Relaxed surfaces of Pt2GeSi (P21/m)

Miller indices refer to the conventional cell with roughly a = 5.7 Å, b = 3.7 Å, c = 6.1 Å, beta = 90.2°. A slab's termination, or an adsorbate's site, needn't be the most stable one. Unless it was free, the lattice is the bulk crystal's, which may come from another functional.

A (001) slab (4 Ge, 8 Pt and 4 Si atoms), relaxed in RPBE:
16
Lattice="3.6921 0 0 0 5.7749 0 0 0 25.5102" pbc="T T F"
Ge 2.769 1.103 6.983
Pt 0.923 2.932 8.105
Pt 0.923 0.087 8.448
Si 2.769 4.126 9.024
Si 0.923 1.776 10.208
Pt 2.769 0.018 10.792
Pt 2.769 2.848 11.447
Ge 0.923 4.675 12.203
Ge 2.769 1.1 13.308
Pt 0.923 2.927 14.063
Pt 0.923 5.756 14.719
Si 2.769 3.999 15.302
Si 0.923 1.649 16.486
Pt 2.769 5.688 17.063
Pt 2.769 2.843 17.405
Ge 0.923 4.672 18.528

A (001) slab with H added as an adsorbate (8 Ge, 1 H, 16 Pt and 8 Si atoms), relaxed in RPBE with the first 22 atoms held:
33
Lattice="3.6921 5.7749 0 -3.6921 5.7749 0 0 0 25.5102" pbc="T T F"
Ge -0.923 6.878 5.733
Ge 2.769 6.878 5.733
Pt 0.923 2.932 6.855
Pt 0.923 8.707 6.855
Pt -2.769 5.862 7.198
Pt 0.923 5.862 7.198
Si -0.923 4.126 7.774
Si -0.923 9.901 7.774
Si 0.923 1.776 8.958
Si 0.923 7.551 8.958
Pt -0.923 5.793 9.542
Pt 2.769 5.793 9.542
Pt -0.923 2.848 10.197
Pt -0.923 8.623 10.197
Ge -2.769 4.675 10.953
Ge 0.923 4.675 10.953
Ge -0.923 6.875 12.058
Ge 2.769 6.875 12.058
Pt 0.923 2.927 12.813
Pt 0.923 8.702 12.813
Pt -2.769 5.756 13.469
Pt 0.923 5.756 13.469
Si -0.926 4.005 14.041
Si -0.92 9.78 14.041
Si 0.923 1.595 15.225
Si 0.923 7.518 15.21
Pt -0.936 5.716 15.796
Pt 2.782 5.716 15.796
Pt -0.839 2.864 16.166
Pt -1.007 8.638 16.166
Ge 0.923 4.665 17.152
Ge -2.769 4.695 17.269
H 0.923 4.829 18.707

A (001) slab with H added as an adsorbate (8 Ge, 1 H, 16 Pt and 8 Si atoms), relaxed in RPBE with the first 22 atoms held:
33
Lattice="3.6921 5.7749 0 -3.6921 5.7749 0 0 0 25.5102" pbc="T T F"
Ge -0.923 6.878 5.733
Ge 2.769 6.878 5.733
Pt 0.923 2.932 6.855
Pt 0.923 8.707 6.855
Pt -2.769 5.862 7.198
Pt 0.923 5.862 7.198
Si -0.923 4.126 7.774
Si -0.923 9.901 7.774
Si 0.923 1.776 8.958
Si 0.923 7.551 8.958
Pt -0.923 5.793 9.542
Pt 2.769 5.793 9.542
Pt -0.923 2.848 10.197
Pt -0.923 8.623 10.197
Ge -2.769 4.675 10.953
Ge 0.923 4.675 10.953
Ge -0.923 6.875 12.058
Ge 2.769 6.875 12.058
Pt 0.923 2.927 12.813
Pt 0.923 8.702 12.813
Pt -2.769 5.756 13.469
Pt 0.923 5.756 13.469
Si -0.914 4.003 14.059
Si -0.918 9.736 14.103
Si 0.852 1.697 15.198
Si 0.738 7.488 15.164
Pt -0.891 5.655 15.816
Pt 2.813 5.74 15.757
Pt -1.115 2.804 16.12
Pt -1.071 8.627 16.268
Ge -2.786 4.615 17.155
Ge 1.051 5.079 17.447
H 1.561 3.266 17.649

A (001) slab with CO added as an adsorbate (1 C, 8 Ge, 1 O, 16 Pt and 8 Si atoms), relaxed in RPBE with the first 22 atoms held:
34
Lattice="3.6921 5.7749 0 -3.6921 5.7749 0 0 0 25.5102" pbc="T T F"
Ge -0.923 6.878 5.733
Ge 2.769 6.878 5.733
Pt 0.923 2.932 6.855
Pt 0.923 8.707 6.855
Pt -2.769 5.862 7.198
Pt 0.923 5.862 7.198
Si -0.923 4.126 7.774
Si -0.923 9.901 7.774
Si 0.923 1.776 8.958
Si 0.923 7.551 8.958
Pt -0.923 5.793 9.542
Pt 2.769 5.793 9.542
Pt -0.923 2.848 10.197
Pt -0.923 8.623 10.197
Ge -2.769 4.675 10.953
Ge 0.923 4.675 10.953
Ge -0.923 6.875 12.058
Ge 2.769 6.875 12.058
Pt 0.923 2.927 12.813
Pt 0.923 8.702 12.813
Pt -2.769 5.756 13.469
Pt 0.923 5.756 13.469
Si -0.923 4.016 14.033
Si -0.923 9.692 14.147
Si 0.962 1.729 15.198
Si 0.885 7.504 15.198
Pt -0.923 5.73 15.723
Pt 2.769 5.747 15.749
Pt -0.923 2.862 16.115
Pt -0.923 8.669 16.441
Ge -2.774 4.935 17.294
Ge 0.928 4.935 17.294
C -0.922 8.196 18.343
O -0.921 7.878 19.454

A (001) slab with CO added as an adsorbate (1 C, 8 Ge, 1 O, 16 Pt and 8 Si atoms), relaxed in RPBE with the first 22 atoms held:
34
Lattice="3.6921 5.7749 0 -3.6921 5.7749 0 0 0 25.5102" pbc="T T F"
Ge -0.923 6.878 5.733
Ge 2.769 6.878 5.733
Pt 0.923 2.932 6.855
Pt 0.923 8.707 6.855
Pt -2.769 5.862 7.198
Pt 0.923 5.862 7.198
Si -0.923 4.126 7.774
Si -0.923 9.901 7.774
Si 0.923 1.776 8.958
Si 0.923 7.551 8.958
Pt -0.923 5.793 9.542
Pt 2.769 5.793 9.542
Pt -0.923 2.848 10.197
Pt -0.923 8.623 10.197
Ge -2.769 4.675 10.953
Ge 0.923 4.675 10.953
Ge -0.923 6.875 12.058
Ge 2.769 6.875 12.058
Pt 0.923 2.927 12.813
Pt 0.923 8.702 12.813
Pt -2.769 5.756 13.469
Pt 0.923 5.756 13.469
Si -0.923 4.004 14.05
Si -0.923 9.78 14.05
Si 0.923 1.655 15.234
Si 0.923 7.435 15.232
Pt -0.921 5.692 15.814
Pt 2.768 5.692 15.815
Pt -0.921 2.848 16.15
Pt -0.925 8.623 16.15
Ge -2.768 4.691 17.281
Ge 0.922 4.69 17.285
C -0.046 11.382 21.452
O 2.58 5.259 21.657

A (001) slab (8 Ge, 16 Pt and 8 Si atoms), relaxed in RPBE with the first 22 atoms held:
32
Lattice="3.6921 5.7749 0 -3.6921 5.7749 0 0 0 25.5102" pbc="T T F"
Ge -0.923 6.878 5.733
Ge 2.769 6.878 5.733
Pt 0.923 2.932 6.855
Pt 0.923 8.707 6.855
Pt -2.769 5.862 7.198
Pt 0.923 5.862 7.198
Si -0.923 4.126 7.774
Si -0.923 9.901 7.774
Si 0.923 1.776 8.958
Si 0.923 7.551 8.958
Pt -0.923 5.793 9.542
Pt 2.769 5.793 9.542
Pt -0.923 2.848 10.197
Pt -0.923 8.623 10.197
Ge -2.769 4.675 10.953
Ge 0.923 4.675 10.953
Ge -0.923 6.875 12.058
Ge 2.769 6.875 12.058
Pt 0.923 2.927 12.813
Pt 0.923 8.702 12.813
Pt -2.769 5.756 13.469
Pt 0.923 5.756 13.469
Si -0.923 9.777 14.049
Si -0.923 4.004 14.05
Si 0.924 1.658 15.234
Si 0.922 7.433 15.234
Pt -0.923 5.691 15.811
Pt 2.769 5.694 15.81
Pt -0.923 2.847 16.152
Pt -0.923 8.625 16.151
Ge -2.77 4.687 17.281
Ge 0.924 4.687 17.28
